Relaxed structures from a DFT study of Ni on Mo's site in free-standing monolayer 2H-MoTe2

They can include metastable forms and reference structures, such as a clean host or a free molecule. Learned potentials proposed many of the starting structures, and made any amorphous part.

A slab (Mo35NiTe72, charge -2, net moment 4 μB), relaxed in HSE06:
108
Lattice="21.0747 0 0 -10.5374 18.2512 0 0 0 20" pbc="T T F"
Te 8.526 17.09 7.987
Te 6.901 14.106 8.152
Te 5.129 17.175 8.153
Te 10.525 2.029 8.32
Te 14.054 2.019 8.286
Te 17.638 2.043 8.333
Te -1.723 5.149 8.269
Te 8.775 5.067 8.332
Te 12.304 5.071 8.318
Te 15.835 5.085 8.31
Te -3.505 8.125 8.325
Te 3.503 8.099 8.33
Te 7.02 8.1 8.32
Te 10.543 8.121 8.318
Te 14.057 8.116 8.3
Te 1.729 11.136 8.307
Te 5.235 11.118 8.295
Te -5.253 11.153 8.325
Te -1.758 11.152 8.312
Te 8.776 11.161 8.286
Te 12.321 11.172 8.309
Te -6.939 14.185 8.269
Te -0.029 14.181 8.307
Te 3.439 14.153 8.266
Te 10.588 14.255 8.334
Te -1.772 17.236 8.33
Te 1.709 17.227 8.295
Te 3.485 2.012 8.442
Te 7.004 2.022 8.376
Te 1.748 5.064 8.376
Te 5.253 5.055 8.376
Te 0.008 8.117 8.353
Te -3.504 14.199 8.352
Te -5.277 17.233 8.377
Te -0.028 1.926 8.598
Te -8.883 17.264 8.596
Mo 8.578 15.128 9.927
Mo 6.853 18.117 9.927
Mo 5.211 15.176 10.007
Mo 10.526 -0.001 10.105
Mo 8.792 3.045 10.125
Mo 12.302 3.026 10.088
Mo 15.795 3.046 10.064
Mo -3.477 6.103 10.109
Mo 3.502 6.115 10.15
Mo 7.033 6.092 10.125
Mo 10.543 6.087 10.1
Mo 14.069 6.098 10.092
Mo 1.767 9.141 10.12
Mo 5.262 9.116 10.104
Mo 8.772 9.141 10.088
Mo 12.316 9.136 10.092
Mo 15.8 9.122 10.1
Mo -1.758 9.15 10.116
Mo -6.991 12.189 10.109
Mo -3.492 12.154 10.116
Mo -0.012 12.16 10.105
Mo 3.482 12.15 10.078
Mo 6.985 12.166 10.057
Mo 10.536 12.156 10.063
Mo -1.737 15.211 10.12
Mo 1.726 15.192 10.079
Mo -3.49 18.227 10.15
Mo 3.491 18.218 10.057
Mo 5.272 3.044 10.18
Mo 1.786 3.136 10.234
Mo -1.767 3.287 10.158
Mo -0.012 6.107 10.154
Mo -8.573 15.078 10.158
Mo -5.254 15.187 10.154
Mo -6.929 18.23 10.234
Ni 0.609 0.351 10.415
Te 8.999 17.363 11.423
Te 17.588 1.919 11.759
Te 3.502 14.189 11.843
Te 6.973 14.214 11.844
Te 10.457 14.272 11.759
Te 5.259 17.183 11.844
Te 7.055 2.023 11.927
Te 10.562 2.026 11.892
Te 14.074 1.999 11.852
Te 15.822 5.049 11.866
Te 5.279 5.098 11.927
Te 8.8 5.081 11.902
Te 12.313 5.063 11.868
Te -3.522 8.129 11.89
Te 3.521 8.146 11.92
Te 7.036 8.134 11.892
Te 10.541 8.132 11.868
Te 14.049 8.111 11.889
Te 0.002 8.154 11.909
Te -5.259 11.137 11.89
Te -1.749 11.158 11.912
Te 1.755 11.169 11.895
Te 5.261 11.166 11.864
Te 8.768 11.19 11.852
Te 12.283 11.179 11.866
Te -3.475 14.176 11.909
Te 0.013 14.186 11.895
Te -1.722 17.228 11.92
Te 1.763 17.224 11.865
Te 3.537 2.042 11.995
Te -0.023 2.169 11.987
Te -1.773 5.182 12.013
Te 1.762 5.158 11.981
Te -6.935 14.125 12.013
Te -8.669 17.147 11.987
Te -5.189 17.199 11.981

A slab (Mo35NiTe72, charge -2, net moment 2 μB), relaxed in HSE06:
108
Lattice="21.0747 0 0 -10.5374 18.2512 0 0 0 20" pbc="T T F"
Te -1.742 5.125 8.147
Te 1.742 5.127 8.147
Te 3.514 2.02 8.242
Te 7.029 2.014 8.222
Te 10.538 2.026 8.212
Te 14.046 2.013 8.221
Te 17.564 2.016 8.243
Te 5.252 5.078 8.228
Te 8.776 5.07 8.221
Te 12.299 5.07 8.221
Te 15.823 5.076 8.229
Te -3.513 8.125 8.213
Te -0.001 8.125 8.231
Te 3.512 8.125 8.212
Te 7.025 8.118 8.211
Te 10.537 8.121 8.22
Te 14.049 8.117 8.21
Te -5.255 11.146 8.211
Te 5.252 11.146 8.21
Te -1.75 11.155 8.203
Te 1.747 11.155 8.204
Te 8.773 11.171 8.223
Te 12.3 11.172 8.224
Te -6.972 14.176 8.175
Te -3.494 14.182 8.224
Te -0.001 14.183 8.206
Te 3.491 14.181 8.223
Te 6.97 14.173 8.178
Te 10.535 14.239 8.242
Te -5.195 17.198 8.153
Te -1.738 17.226 8.209
Te 1.736 17.225 8.209
Te 5.193 17.197 8.155
Te -8.718 17.236 8.291
Te 8.707 17.225 8.279
Te 0.003 1.915 8.429
Mo 5.288 3.047 10
Mo 8.787 3.034 10
Mo 12.288 3.034 10
Mo 15.787 3.044 10
Mo -1.809 3.224 10
Mo 1.812 3.227 10
Mo -3.471 6.109 10
Mo 0 6.082 10
Mo 3.471 6.111 10
Mo 7.02 6.1 10
Mo 10.537 6.088 10
Mo 14.056 6.1 10
Mo -1.767 9.148 10
Mo 1.765 9.148 10
Mo 5.269 9.127 10
Mo 8.774 9.134 10
Mo 12.301 9.134 10
Mo 15.803 9.126 10
Mo -3.495 12.148 10
Mo 3.493 12.149 10
Mo -6.988 12.173 10
Mo -0.002 12.163 10
Mo 6.986 12.169 10
Mo 10.536 12.179 10
Mo -8.668 15.126 10
Mo 8.666 15.128 10
Mo -5.25 15.203 10
Mo -1.734 15.202 10
Mo 1.732 15.2 10
Mo 5.245 15.201 10
Ni 10.54 18.128 9.998
Mo -6.817 18.2 10
Mo -3.487 18.212 10
Mo -0.001 18.248 10
Mo 3.484 18.213 10
Mo 6.819 18.195 10
Te 0.003 1.914 11.57
Te -8.719 17.237 11.708
Te 8.708 17.226 11.721
Te 3.513 2.02 11.758
Te 7.029 2.014 11.779
Te 10.538 2.026 11.789
Te 14.046 2.013 11.78
Te 17.564 2.016 11.757
Te 5.252 5.078 11.772
Te 8.776 5.07 11.779
Te 12.299 5.07 11.779
Te 15.823 5.076 11.772
Te -3.513 8.124 11.788
Te -0.001 8.125 11.769
Te 3.512 8.125 11.788
Te 7.025 8.118 11.79
Te 10.537 8.121 11.781
Te 14.049 8.117 11.79
Te -5.255 11.146 11.79
Te 5.252 11.146 11.79
Te -1.75 11.155 11.797
Te 1.747 11.155 11.797
Te 8.773 11.172 11.778
Te 12.3 11.172 11.777
Te -6.973 14.176 11.825
Te -3.494 14.182 11.776
Te -0.001 14.183 11.795
Te 3.491 14.181 11.778
Te 6.97 14.173 11.822
Te 10.535 14.239 11.758
Te -5.196 17.198 11.847
Te -1.738 17.226 11.792
Te 1.736 17.225 11.791
Te 5.193 17.197 11.845
Te -1.742 5.125 11.853
Te 1.742 5.126 11.853

A slab (Mo35NiTe72, charge -2), relaxed in HSE06:
108
Lattice="21.0747 0 0 -10.5374 18.2512 0 0 0 20" pbc="T T F"
Te 17.553 2.034 8.018
Te 0.034 2.169 8.024
Te -1.761 5.16 8.012
Te 1.777 5.16 8.012
Te 6.956 14.133 8.011
Te 8.676 17.139 8.022
Te 5.188 17.197 8.014
Te 7.015 2.004 8.143
Te 10.521 2.024 8.106
Te 14.029 2.019 8.073
Te 5.258 5.06 8.132
Te 8.77 5.065 8.123
Te 12.284 5.077 8.101
Te 15.805 5.095 8.073
Te -3.519 8.146 8.086
Te 0.001 8.148 8.096
Te 3.52 8.133 8.102
Te 7.026 8.111 8.112
Te 10.537 8.125 8.124
Te 14.045 8.13 8.106
Te 5.255 11.137 8.104
Te -5.264 11.17 8.125
Te -1.759 11.172 8.103
Te 1.746 11.161 8.092
Te 8.785 11.168 8.132
Te 12.308 11.176 8.145
Te -0.017 14.189 8.103
Te 3.482 14.178 8.095
Te -1.766 17.225 8.123
Te 1.723 17.227 8.087
Te 3.527 1.956 8.181
Te -7.009 14.225 8.157
Te -3.521 14.201 8.155
Te 10.606 14.223 8.185
Te -5.284 17.21 8.159
Te -9.058 17.398 8.561
Ni 20.453 0.36 9.582
Mo 15.808 3.043 9.821
Mo -1.764 3.148 9.77
Mo 1.819 3.228 9.847
Mo 0.002 6.096 9.848
Mo 8.647 15.066 9.848
Mo 5.259 15.201 9.849
Mo 6.93 18.205 9.77
Mo 5.281 3.046 9.926
Mo 8.784 3.034 9.908
Mo 12.292 3.038 9.875
Mo -3.494 6.108 9.853
Mo 3.482 6.119 9.889
Mo 7.018 6.095 9.904
Mo 10.536 6.085 9.897
Mo 14.054 6.09 9.875
Mo -5.264 9.124 9.894
Mo -1.764 9.145 9.88
Mo 1.762 9.149 9.884
Mo 5.268 9.125 9.897
Mo 8.767 9.127 9.904
Mo 12.303 9.128 9.908
Mo -6.985 12.169 9.932
Mo -3.494 12.154 9.915
Mo 0.004 12.165 9.894
Mo 3.496 12.153 9.885
Mo 6.983 12.178 9.89
Mo 10.537 12.155 9.928
Mo -1.734 15.201 9.915
Mo 1.737 15.207 9.881
Mo -3.49 18.217 9.931
Mo 0.003 18.248 9.894
Mo 3.499 18.227 9.853
Mo -8.673 15.132 10.046
Mo -5.253 15.199 9.975
Mo -6.903 18.201 10.044
Te 0.037 1.912 11.4
Te 8.899 17.265 11.403
Te 17.603 2.005 11.55
Te 14.078 2.02 11.628
Te -1.744 5.064 11.637
Te 15.828 5.052 11.627
Te -0.005 8.113 11.646
Te 3.509 14.2 11.647
Te 5.279 17.231 11.636
Te 7.03 2.019 11.701
Te 10.553 2.027 11.679
Te 3.482 2.069 11.701
Te 1.731 5.131 11.708
Te 5.247 5.09 11.681
Te 8.778 5.07 11.683
Te 12.306 5.064 11.664
Te -3.504 8.103 11.666
Te 3.505 8.129 11.681
Te 7.019 8.115 11.693
Te 10.535 8.115 11.683
Te 14.059 8.101 11.679
Te -5.244 11.131 11.703
Te -1.739 11.144 11.69
Te 1.754 11.156 11.684
Te 5.251 11.152 11.68
Te 8.753 11.161 11.683
Te 12.303 11.155 11.702
Te -3.471 14.172 11.714
Te 0.018 14.186 11.69
Te 6.958 14.187 11.711
Te 10.485 14.205 11.7
Te -1.723 17.227 11.704
Te 1.768 17.235 11.666
Te -6.951 14.139 11.811
Te -5.183 17.203 11.808
Te -8.572 17.119 11.989

A slab (Mo35NiTe72, charge +2, net moment 2 μB), relaxed in HSE06:
108
Lattice="21.0747 0 0 -10.5374 18.2512 0 0 0 20" pbc="T T F"
Te 3.566 2.046 8.181
Te 7.046 2.032 8.219
Te 10.537 2.039 8.2
Te 14.029 2.032 8.218
Te 17.509 2.046 8.181
Te -1.755 5.067 8.157
Te 1.755 5.067 8.157
Te 5.276 5.092 8.218
Te 8.785 5.082 8.21
Te 12.289 5.082 8.21
Te 15.799 5.092 8.217
Te -3.517 8.108 8.21
Te 0 8.082 8.241
Te 3.517 8.108 8.21
Te 7.032 8.122 8.199
Te 10.537 8.126 8.213
Te 14.042 8.122 8.199
Te -5.268 11.149 8.214
Te -1.753 11.145 8.204
Te 1.753 11.145 8.204
Te 5.268 11.149 8.214
Te 8.779 11.166 8.214
Te 12.295 11.166 8.214
Te -6.996 14.189 8.178
Te -3.507 14.193 8.227
Te 0 14.187 8.206
Te 3.507 14.193 8.227
Te 6.996 14.189 8.178
Te 10.537 14.211 8.205
Te -5.213 17.221 8.159
Te -1.741 17.239 8.208
Te 1.741 17.239 8.208
Te 5.213 17.221 8.159
Te -8.734 17.27 8.336
Te 8.734 17.269 8.336
Te 0 1.88 8.44
Mo 10.537 0.018 10
Mo 3.696 0.054 10
Mo 17.378 0.054 10
Mo 1.878 3.124 10
Mo 5.284 3.057 10
Mo 8.796 3.05 10
Mo 12.279 3.05 10
Mo 15.791 3.057 10
Mo 19.196 3.124 10
Mo 0 5.994 10
Mo -3.481 6.073 10
Mo 3.481 6.073 10
Mo 7.032 6.107 10
Mo 10.537 6.096 10
Mo 14.042 6.107 10
Mo -1.772 9.123 10
Mo 1.772 9.123 10
Mo 5.281 9.116 10
Mo 8.774 9.14 10
Mo 12.3 9.14 10
Mo 15.794 9.117 10
Mo -7.02 12.193 10
Mo -3.507 12.153 10
Mo 0 12.158 10
Mo 3.507 12.153 10
Mo 7.02 12.193 10
Mo 10.537 12.186 10
Mo -8.723 15.152 10
Mo -5.289 15.233 10
Mo -1.741 15.215 10
Mo 1.741 15.215 10
Mo 5.289 15.233 10
Mo 8.723 15.152 10
Ni 10.537 17.97 9.999
Mo -3.508 18.232 10
Mo 3.508 18.232 10
Te 0 1.88 11.559
Te -8.734 17.27 11.663
Te 8.734 17.269 11.663
Te 3.566 2.046 11.819
Te 7.046 2.032 11.782
Te 10.537 2.039 11.8
Te 14.029 2.032 11.781
Te 17.509 2.046 11.819
Te -1.755 5.067 11.843
Te 1.755 5.067 11.843
Te 5.276 5.092 11.782
Te 8.785 5.082 11.79
Te 12.289 5.082 11.79
Te 15.799 5.092 11.782
Te -3.517 8.108 11.79
Te 0 8.082 11.759
Te 3.517 8.108 11.79
Te 7.032 8.122 11.8
Te 10.537 8.126 11.787
Te 14.042 8.122 11.8
Te -5.268 11.149 11.786
Te -1.753 11.145 11.796
Te 1.753 11.145 11.796
Te 5.268 11.149 11.786
Te 8.779 11.166 11.786
Te 12.295 11.166 11.786
Te -6.996 14.189 11.822
Te -3.508 14.193 11.773
Te 0 14.187 11.794
Te 3.507 14.193 11.773
Te 6.996 14.189 11.822
Te 10.537 14.211 11.795
Te -5.213 17.221 11.841
Te -1.741 17.239 11.792
Te 1.741 17.239 11.792
Te 5.213 17.221 11.841

A slab (Mo35NiTe72, charge +1, net moment 3 μB), relaxed in HSE06:
108
Lattice="21.0747 0 0 -10.5374 18.2512 0 0 0 20" pbc="T T F"
Te 3.528 2.04 8.204
Te 7.032 2.022 8.218
Te 10.536 2.032 8.203
Te 14.041 2.022 8.219
Te 17.545 2.039 8.203
Te -1.757 5.114 8.16
Te 1.754 5.114 8.16
Te 5.266 5.082 8.22
Te 8.78 5.071 8.213
Te 12.292 5.071 8.212
Te 15.807 5.081 8.22
Te -3.519 8.121 8.21
Te -0.001 8.114 8.232
Te 3.516 8.122 8.21
Te 7.026 8.111 8.202
Te 10.536 8.113 8.214
Te 14.046 8.111 8.202
Te -5.265 11.145 8.211
Te 5.263 11.146 8.211
Te -1.754 11.157 8.205
Te 1.752 11.157 8.204
Te 8.77 11.15 8.218
Te 12.302 11.15 8.218
Te -6.988 14.175 8.159
Te -3.512 14.196 8.231
Te -0.001 14.193 8.205
Te 3.511 14.196 8.232
Te 6.988 14.176 8.159
Te 10.537 14.176 8.204
Te -5.233 17.217 8.16
Te -1.747 17.238 8.21
Te 1.745 17.239 8.209
Te 5.232 17.217 8.159
Te 0 2.008 8.382
Te -8.8 17.248 8.38
Te 8.801 17.249 8.382
Ni 0.004 0.001 10
Mo 3.672 0.012 10
Mo 10.537 0.012 10
Mo 17.401 0.013 10
Mo 5.277 3.047 10
Mo 8.788 3.038 10
Mo 12.284 3.039 10
Mo 15.797 3.047 10
Mo 1.845 3.177 10
Mo 19.227 3.177 10
Mo -0.001 6.05 10
Mo -3.488 6.095 10
Mo 3.485 6.095 10
Mo 7.025 6.096 10
Mo 10.537 6.084 10
Mo 14.048 6.095 10
Mo -1.771 9.139 10
Mo 1.768 9.139 10
Mo 5.278 9.12 10
Mo 8.769 9.122 10
Mo 12.302 9.122 10
Mo 15.795 9.119 10
Mo -7.006 12.185 10
Mo -3.51 12.152 10
Mo -0.001 12.168 10
Mo 3.508 12.152 10
Mo 7.004 12.186 10
Mo 10.536 12.157 10
Mo 8.709 15.065 10
Mo 12.365 15.065 10
Mo -5.299 15.227 10
Mo -1.742 15.215 10
Mo 1.74 15.216 10
Mo 5.299 15.228 10
Mo -3.517 18.226 10
Mo 3.516 18.225 10
Te -0.001 2.008 11.619
Te -8.801 17.248 11.62
Te 8.8 17.249 11.618
Te 3.528 2.04 11.797
Te 7.033 2.022 11.782
Te 10.536 2.032 11.796
Te 14.041 2.022 11.781
Te 17.545 2.039 11.797
Te -1.757 5.114 11.841
Te 1.754 5.114 11.841
Te 5.266 5.082 11.78
Te 8.78 5.071 11.787
Te 12.292 5.071 11.787
Te 15.806 5.081 11.78
Te -3.519 8.121 11.791
Te -0.001 8.115 11.768
Te 3.516 8.122 11.79
Te 7.026 8.111 11.798
Te 10.536 8.113 11.785
Te 14.046 8.111 11.797
Te -5.265 11.145 11.789
Te 5.263 11.146 11.789
Te -1.754 11.157 11.795
Te 1.752 11.157 11.796
Te 8.77 11.15 11.781
Te 12.302 11.15 11.782
Te -6.988 14.175 11.841
Te -3.512 14.196 11.769
Te -0.001 14.193 11.795
Te 3.511 14.196 11.768
Te 6.988 14.176 11.841
Te 10.537 14.176 11.795
Te -5.233 17.217 11.84
Te -1.747 17.238 11.79
Te 1.745 17.239 11.79
Te 5.232 17.217 11.841

A slab (Mo35NiTe72, charge +1, net moment 1 μB), relaxed in HSE06:
108
Lattice="21.0747 0 0 -10.5374 18.2512 0 0 0 20" pbc="T T F"
Te -1.748 5.102 8.145
Te 5.195 17.203 8.139
Te 3.557 2.044 8.187
Te 7.043 2.029 8.221
Te 10.539 2.034 8.202
Te 14.035 2.018 8.219
Te 17.526 2.042 8.217
Te 1.753 5.071 8.162
Te 5.277 5.088 8.217
Te 8.789 5.078 8.212
Te 12.3 5.074 8.214
Te 15.814 5.087 8.225
Te -3.516 8.12 8.209
Te 0.002 8.096 8.238
Te 3.518 8.107 8.215
Te 7.035 8.118 8.203
Te 10.543 8.12 8.214
Te 14.048 8.119 8.202
Te 1.751 11.147 8.203
Te 5.268 11.147 8.214
Te -5.266 11.151 8.212
Te -1.754 11.151 8.205
Te 8.781 11.163 8.217
Te 12.298 11.163 8.216
Te -6.995 14.186 8.18
Te -3.509 14.193 8.226
Te -0.005 14.185 8.205
Te 3.501 14.186 8.228
Te 6.994 14.189 8.182
Te 10.535 14.208 8.208
Te -5.216 17.22 8.162
Te -1.745 17.236 8.208
Te 1.733 17.233 8.21
Te -8.733 17.259 8.331
Te 8.738 17.276 8.345
Te -0.017 1.87 8.453
Mo 3.689 0.046 10
Mo 10.529 0.012 10
Mo 8.796 3.046 10
Mo 12.282 3.039 10
Mo 1.864 3.123 10
Mo 5.282 3.057 10
Mo 15.778 3.052 10
Mo -1.839 3.189 10
Mo 0.009 6.02 10
Mo -3.466 6.098 10
Mo 3.488 6.071 10
Mo 7.033 6.101 10
Mo 10.542 6.091 10
Mo 14.05 6.106 10
Mo -1.771 9.134 10
Mo 1.771 9.13 10
Mo 5.284 9.117 10
Mo 8.779 9.133 10
Mo 12.303 9.136 10
Mo 15.797 9.125 10
Mo 3.503 12.146 10
Mo -7.015 12.188 10
Mo -3.509 12.156 10
Mo -0.001 12.16 10
Mo 7.018 12.187 10
Mo 10.54 12.181 10
Mo -8.722 15.146 10
Mo 8.724 15.148 10
Mo -5.285 15.231 10
Mo -1.745 15.212 10
Mo 1.732 15.208 10
Mo 5.277 15.221 10
Ni 10.563 17.947 10.001
Mo -3.509 18.229 10
Mo 3.5 18.214 10
Mo 6.8 18.24 10
Te -0.017 1.87 11.547
Te -8.733 17.259 11.669
Te 8.738 17.276 11.655
Te 3.557 2.044 11.813
Te 7.043 2.029 11.779
Te 10.539 2.034 11.798
Te 14.035 2.018 11.781
Te 17.526 2.042 11.783
Te 1.753 5.071 11.838
Te 5.277 5.088 11.784
Te 8.789 5.078 11.788
Te 12.3 5.074 11.786
Te 15.814 5.087 11.775
Te -3.516 8.12 11.791
Te 0.002 8.096 11.762
Te 3.518 8.107 11.785
Te 7.035 8.118 11.797
Te 10.543 8.12 11.786
Te 14.048 8.119 11.798
Te 1.751 11.147 11.797
Te 5.268 11.147 11.786
Te -5.266 11.151 11.788
Te -1.754 11.151 11.795
Te 8.781 11.163 11.783
Te 12.298 11.163 11.784
Te -6.995 14.186 11.82
Te -3.509 14.193 11.774
Te -0.005 14.185 11.795
Te 3.501 14.186 11.771
Te 6.994 14.189 11.817
Te 10.535 14.208 11.792
Te -5.216 17.22 11.838
Te -1.745 17.236 11.792
Te 1.733 17.233 11.79
Te -1.748 5.102 11.855
Te 5.195 17.202 11.861

A slab (Mo35NiTe72, net moment 2 μB), relaxed in HSE06:
108
Lattice="21.0747 0 0 -10.5374 18.2512 0 0 0 20" pbc="T T F"
Te 1.763 5.14 8.149
Te 6.94 14.145 8.123
Te -6.963 14.171 8.124
Te 3.541 2.042 8.215
Te 7.035 2.017 8.225
Te 10.544 2.029 8.207
Te 14.053 2.017 8.216
Te 17.571 2.025 8.209
Te -1.745 5.1 8.178
Te 5.267 5.087 8.223
Te 8.783 5.069 8.214
Te 12.298 5.067 8.214
Te 15.814 5.067 8.224
Te -3.513 8.112 8.211
Te -0.001 8.12 8.23
Te 3.516 8.129 8.206
Te 7.028 8.112 8.203
Te 10.54 8.117 8.222
Te 14.05 8.106 8.202
Te -5.264 11.142 8.221
Te 5.253 11.138 8.216
Te -1.754 11.152 8.201
Te 1.746 11.154 8.203
Te 8.766 11.156 8.215
Te 12.304 11.159 8.218
Te -3.501 14.19 8.231
Te -0.002 14.187 8.206
Te 3.492 14.186 8.223
Te -5.23 17.206 8.162
Te -1.742 17.234 8.208
Te 1.749 17.234 8.211
Te 5.236 17.205 8.181
Te 10.536 14.209 8.265
Te 0.044 2.026 8.357
Te 8.789 17.192 8.358
Te -8.861 17.281 8.432
Mo 3.681 0 10
Mo 10.541 0.005 10
Ni 20.907 0.092 10
Mo 8.797 3.037 10
Mo 12.299 3.034 10
Mo 15.81 3.029 10
Mo -1.799 3.135 10
Mo 5.288 3.057 10
Mo 1.856 3.223 10
Mo -3.483 6.085 10
Mo 0.005 6.067 10
Mo 3.487 6.117 10
Mo 7.032 6.099 10
Mo 10.541 6.08 10
Mo 14.052 6.09 10
Mo -1.769 9.139 10
Mo 1.768 9.141 10
Mo 5.274 9.115 10
Mo 8.766 9.13 10
Mo 12.315 9.126 10
Mo 15.799 9.105 10
Mo -3.498 12.149 10
Mo 10.532 12.136 10
Mo -7.007 12.201 10
Mo -0.004 12.161 10
Mo 3.494 12.151 10
Mo 6.993 12.183 10
Mo 8.586 15.046 10
Mo -8.608 15.074 10
Mo -5.289 15.204 10
Mo -1.734 15.213 10
Mo 1.737 15.209 10
Mo 5.273 15.191 10
Mo -3.506 18.211 10
Mo 3.513 18.229 10
Mo 6.909 18.239 10
Te 0.043 2.027 11.644
Te 8.789 17.192 11.643
Te -8.861 17.281 11.568
Te 10.536 14.208 11.735
Te 3.541 2.042 11.785
Te 7.035 2.016 11.775
Te 10.544 2.029 11.792
Te 14.053 2.017 11.784
Te 17.571 2.025 11.791
Te -1.745 5.1 11.822
Te 5.267 5.087 11.777
Te 8.783 5.069 11.786
Te 12.298 5.067 11.785
Te 15.814 5.067 11.776
Te -3.513 8.112 11.789
Te -0.001 8.12 11.77
Te 3.516 8.129 11.794
Te 7.028 8.112 11.796
Te 10.54 8.117 11.777
Te 14.05 8.106 11.798
Te -5.264 11.142 11.778
Te 5.253 11.138 11.784
Te -1.754 11.152 11.798
Te 1.746 11.154 11.797
Te 8.766 11.156 11.784
Te 12.304 11.159 11.781
Te -3.501 14.19 11.769
Te -0.001 14.187 11.794
Te 3.492 14.186 11.776
Te -5.229 17.206 11.838
Te -1.742 17.234 11.791
Te 1.749 17.234 11.789
Te 5.236 17.205 11.819
Te 1.763 5.14 11.851
Te 6.94 14.145 11.877
Te -6.962 14.171 11.876

A slab (Mo35NiTe72, net moment 2 μB), relaxed in HSE06:
108
Lattice="21.0747 0 0 -10.5374 18.2512 0 0 0 20" pbc="T T F"
Te -1.745 5.137 8.124
Te -5.204 17.207 8.15
Te 5.183 17.187 8.123
Te 3.539 2.043 8.216
Te 7.04 2.018 8.223
Te 10.54 2.03 8.204
Te 14.045 2.014 8.215
Te 1.749 5.117 8.162
Te 5.265 5.083 8.224
Te 8.782 5.072 8.214
Te 12.301 5.068 8.223
Te 15.817 5.075 8.218
Te -3.52 8.12 8.222
Te 0.002 8.123 8.23
Te 3.517 8.124 8.209
Te 7.029 8.116 8.207
Te 10.538 8.115 8.214
Te 14.046 8.114 8.202
Te 5.263 11.147 8.211
Te -5.267 11.152 8.211
Te -1.755 11.156 8.202
Te 1.748 11.156 8.206
Te 8.774 11.16 8.215
Te 12.296 11.16 8.224
Te -6.99 14.188 8.178
Te -3.504 14.189 8.229
Te -0.004 14.186 8.203
Te 3.493 14.181 8.222
Te 6.981 14.182 8.181
Te 10.541 14.202 8.21
Te -1.739 17.232 8.206
Te 1.737 17.232 8.216
Te 17.575 2.018 8.268
Te -0.003 1.935 8.425
Te -8.759 17.271 8.355
Te 8.749 17.266 8.358
Mo 10.531 0.01 10
Mo 8.798 3.04 10
Mo 12.291 3.025 10
Mo 5.292 3.051 10
Mo 15.776 3.053 10
Mo 1.838 3.182 9.999
Mo -1.783 3.26 9.999
Mo -3.474 6.081 10
Mo -0.013 6.069 9.999
Mo 3.482 6.107 10
Mo 7.03 6.099 10
Mo 10.537 6.088 10
Mo 14.063 6.101 10
Mo -1.763 9.146 10
Mo 1.771 9.142 10
Mo 5.276 9.125 10
Mo 8.778 9.133 10
Mo 12.301 9.123 10
Mo 15.786 9.129 10
Mo -3.506 12.149 10
Mo -7.008 12.189 10
Mo -0.007 12.167 10
Mo 3.503 12.151 10
Mo 7.007 12.177 9.999
Mo 10.529 12.174 10
Mo -8.719 15.122 10
Mo 8.713 15.113 10
Mo -5.278 15.22 10
Mo -1.736 15.211 10
Mo 1.734 15.2 10
Mo 5.253 15.22 10
Ni 10.54 18.066 9.999
Mo -6.82 18.244 10
Mo -3.496 18.213 10
Mo 3.513 18.217 10
Mo 6.788 18.159 10.001
Te -0.003 1.934 11.571
Te -8.76 17.271 11.645
Te 8.75 17.265 11.642
Te 17.575 2.018 11.732
Te 3.538 2.044 11.783
Te 7.04 2.018 11.777
Te 10.54 2.03 11.797
Te 14.046 2.013 11.785
Te 1.749 5.116 11.836
Te 5.265 5.083 11.776
Te 8.782 5.072 11.786
Te 12.301 5.068 11.777
Te 15.817 5.075 11.782
Te -3.519 8.12 11.778
Te 0.002 8.123 11.77
Te 3.517 8.124 11.791
Te 7.029 8.116 11.792
Te 10.538 8.115 11.785
Te 14.046 8.114 11.798
Te 5.263 11.147 11.788
Te -5.267 11.152 11.789
Te -1.755 11.156 11.798
Te 1.748 11.156 11.794
Te 8.774 11.16 11.784
Te 12.296 11.16 11.776
Te -6.99 14.188 11.822
Te -3.504 14.189 11.771
Te -0.004 14.186 11.797
Te 3.493 14.181 11.777
Te 6.981 14.182 11.818
Te 10.541 14.201 11.79
Te -1.739 17.232 11.794
Te 1.737 17.232 11.783
Te -1.745 5.136 11.876
Te -5.204 17.207 11.85
Te 5.183 17.187 11.877
